Relaxed structures: Fm-3m SrS(100) on P42/mmc PtS(101)

5 cells of SrS(100) on 4 of PtS(101), with [031] along [1-2-1]; the film is strained by +4.5% and +3.2% in the plane and −1.2% along its normal. The learned potential PET-MAD placed the film on the substrate, for up to three pairs of terminations. DFT then relaxed up to 6 Å on each side of the interface, with the rest of the substrate held and the rest of the film rigid, and the same atoms of each slab alone.

The interface (64 Pt, 94 S and 30 Sr atoms), relaxed in r2SCAN+rVV10:
188
Lattice="6.9529 7.0396 0 -6.9529 7.0396 0 0 0 53.76" pbc="T T F"
S 0 3.448 7.077
S -3.477 10.487 7.077
S -0.001 10.487 7.077
S 3.476 10.487 7.077
Pt -1.739 2.14 7.868
Pt 1.737 2.14 7.868
Pt -3.474 5.553 7.884
Pt 0.003 5.553 7.884
Pt 3.479 5.553 7.884
Pt -1.739 9.18 7.868
Pt 1.737 9.18 7.868
Pt 0.002 12.593 7.884
S 0.001 0.762 8.532
S -3.476 7.801 8.532
S 0.001 7.801 8.532
S 3.477 7.801 8.532
S -3.475 5.122 10.087
S 0.002 5.122 10.087
S 3.478 5.122 10.087
S 0.002 12.162 10.087
Pt 0 0.27 10.806
Pt -1.736 3.781 10.802
Pt 1.74 3.781 10.802
Pt -3.476 7.31 10.806
Pt 0 7.31 10.806
Pt 3.477 7.31 10.806
Pt -1.736 10.821 10.802
Pt 1.74 10.821 10.802
S 0.002 2.452 11.563
S -3.475 9.491 11.563
S 0.002 9.491 11.563
S 3.478 9.491 11.563
S -3.476 6.826 13.069
S 0 6.826 13.069
S 3.476 6.826 13.069
S 0 13.865 13.069
Pt 0 1.975 13.825
Pt -5.215 5.495 13.825
Pt -1.738 5.495 13.825
Pt 1.738 5.495 13.825
Pt 5.215 5.495 13.825
Pt -3.476 9.015 13.825
Pt 0 9.015 13.825
Pt 3.476 9.015 13.825
S -3.476 4.164 14.58
S 0 4.164 14.58
S 3.476 4.164 14.58
S 0 11.204 14.58
S 0 1.503 16.092
S -3.476 8.543 16.092
S 0 8.543 16.092
S 3.476 8.543 16.092
Pt -3.476 3.692 16.848
Pt 0 3.692 16.848
Pt 3.476 3.692 16.848
Pt -5.215 7.212 16.848
Pt -1.738 7.212 16.848
Pt 1.738 7.212 16.848
Pt 5.215 7.212 16.848
Pt 0 10.732 16.848
S -3.476 5.881 17.603
S 0 5.881 17.603
S 3.476 5.881 17.603
S 0 12.921 17.603
S 0 3.22 19.115
S -3.476 10.259 19.115
S 0 10.259 19.115
S 3.476 10.259 19.115
Pt -1.738 1.889 19.871
Pt 1.738 1.889 19.871
Pt -3.476 5.409 19.871
Pt 0 5.409 19.871
Pt 3.476 5.409 19.871
Pt -1.738 8.929 19.871
Pt 1.738 8.929 19.871
Pt 0 12.449 19.871
S 0 0.558 20.626
S -3.476 7.598 20.626
S 0 7.598 20.626
S 3.476 7.598 20.626
S -3.476 4.937 22.138
S 0 4.937 22.138
S 3.476 4.937 22.138
S 0 11.976 22.138
Pt 0 0.086 22.893
Pt -1.738 3.606 22.893
Pt 1.738 3.606 22.893
Pt -3.476 7.126 22.893
Pt 0 7.126 22.893
Pt 3.476 7.126 22.893
Pt -1.738 10.646 22.893
Pt 1.738 10.646 22.893
S 0 2.275 23.649
S -3.476 9.315 23.649
S 0 9.315 23.649
S 3.476 9.315 23.649
S -3.503 6.652 25.167
S 0 6.658 25.16
S 3.502 6.653 25.168
S -0.029 13.687 25.174
Pt -0.004 1.813 25.905
Pt -1.748 5.32 25.939
Pt 1.756 5.335 25.938
Pt -3.52 8.857 25.927
Pt 0.001 8.866 25.921
Pt 3.472 8.854 25.912
Pt -5.246 5.336 25.984
Pt 5.208 5.326 26.022
S -3.525 3.985 26.674
S 0.044 3.991 26.654
S 3.459 3.973 26.764
S -0.011 11.017 26.802
S -0.012 8.339 28.125
S -0.076 1.313 28.154
S -3.592 8.349 28.16
S 3.537 8.372 28.159
Pt -5.272 6.922 28.733
Pt 5.19 6.877 28.66
Pt -1.792 7.015 28.715
Pt 1.728 6.986 28.705
Pt -3.124 3.558 28.898
Pt -0.229 3.584 28.906
Pt 3.232 3.475 29.023
Pt -0.032 10.405 29.058
S -3.488 5.694 29.532
S 3.434 5.652 29.542
S -0.049 5.751 29.522
S -0.06 12.66 29.575
S -1.627 3.431 30.837
S -0.159 9.243 31.404
Sr 0.026 1.202 31.545
S 2.706 3.117 31.485
Sr -2.887 7.575 31.7
Sr 1.659 6.089 31.833
Sr 2.573 10.201 31.819
Sr -1.565 11.79 31.867
S 4.111 7.487 32.174
S -5.338 5.914 32.262
S -0.009 1.834 34.797
Sr 2.711 3.163 34.77
S 1.246 5.976 34.765
S -2.708 7.444 34.764
Sr -0.056 8.894 34.791
Sr -1.458 4.543 34.86
Sr -5.609 6.017 34.944
Sr 4.165 7.456 34.918
S 2.741 10.218 34.87
S -1.493 11.602 34.86
Sr -0.045 1.785 37.813
S 2.736 3.193 37.813
S -1.435 4.601 37.813
S -5.607 6.009 37.813
Sr 1.346 6.009 37.813
Sr -2.826 7.417 37.813
S 4.127 7.417 37.813
S -0.045 8.825 37.813
Sr 2.736 10.233 37.813
Sr -1.435 11.641 37.813
S -0.045 1.785 40.789
Sr 2.736 3.193 40.789
Sr -1.435 4.601 40.789
Sr -5.607 6.009 40.789
S 1.346 6.009 40.789
S -2.826 7.417 40.789
Sr 4.127 7.417 40.789
Sr -0.045 8.825 40.789
S 2.736 10.233 40.789
S -1.435 11.641 40.789
Sr -0.038 1.79 43.776
S 2.736 3.195 43.766
S -1.435 4.602 43.766
S -5.607 6.01 43.766
Sr 1.353 6.014 43.776
Sr -2.819 7.422 43.776
S 4.127 7.418 43.766
S -0.045 8.826 43.766
Sr 2.743 10.238 43.776
Sr -1.429 11.646 43.776
S -0.043 1.785 46.73
Sr 2.737 3.193 46.676
Sr -1.435 4.601 46.676
Sr -5.606 6.009 46.676
S 1.347 6.009 46.73
S -2.824 7.417 46.73
Sr 4.128 7.417 46.676
Sr -0.044 8.825 46.676
S 2.738 10.232 46.73
S -1.434 11.64 46.73

The strained slab of Fm-3m SrS(100) alone (30 S and 30 Sr atoms), relaxed in r2SCAN+rVV10:
60
Lattice="6.9529 7.0396 0 -6.9529 7.0396 0 0 0 28" pbc="T T F"
Sr -0.058 1.79 6.625
S 2.724 3.199 6.573
S -1.448 4.607 6.573
S -5.619 6.015 6.573
Sr 1.333 6.014 6.625
Sr -2.839 7.422 6.625
S 4.115 7.422 6.573
S -0.057 8.83 6.573
Sr 2.723 10.238 6.625
Sr -1.448 11.646 6.625
S -0.06 1.793 9.536
Sr 2.722 3.2 9.524
Sr -1.449 4.608 9.524
Sr -5.621 6.016 9.524
S 1.331 6.016 9.536
S -2.841 7.424 9.536
Sr 4.113 7.423 9.524
Sr -0.059 8.831 9.524
S 2.722 10.24 9.536
S -1.45 11.648 9.536
Sr -0.059 1.791 12.511
S 2.722 3.199 12.511
S -1.45 4.607 12.511
S -5.621 6.015 12.511
Sr 1.332 6.015 12.511
Sr -2.84 7.423 12.511
S 4.113 7.423 12.511
S -0.059 8.831 12.511
Sr 2.722 10.239 12.511
Sr -1.45 11.647 12.511
S -0.059 1.791 15.487
Sr 2.722 3.199 15.487
Sr -1.45 4.607 15.487
Sr -5.621 6.015 15.487
S 1.332 6.015 15.487
S -2.84 7.423 15.487
Sr 4.113 7.423 15.487
Sr -0.059 8.831 15.487
S 2.722 10.239 15.487
S -1.45 11.647 15.487
Sr -0.052 1.796 18.473
S 2.722 3.2 18.463
S -1.45 4.608 18.463
S -5.621 6.016 18.463
Sr 1.338 6.02 18.473
Sr -2.834 7.428 18.473
S 4.113 7.424 18.463
S -0.059 8.832 18.463
Sr 2.729 10.243 18.473
Sr -1.443 11.651 18.473
S -0.057 1.791 21.427
Sr 2.723 3.199 21.374
Sr -1.449 4.607 21.374
Sr -5.621 6.015 21.374
S 1.333 6.014 21.427
S -2.839 7.422 21.427
Sr 4.113 7.423 21.374
Sr -0.058 8.831 21.374
S 2.724 10.238 21.427
S -1.448 11.646 21.427
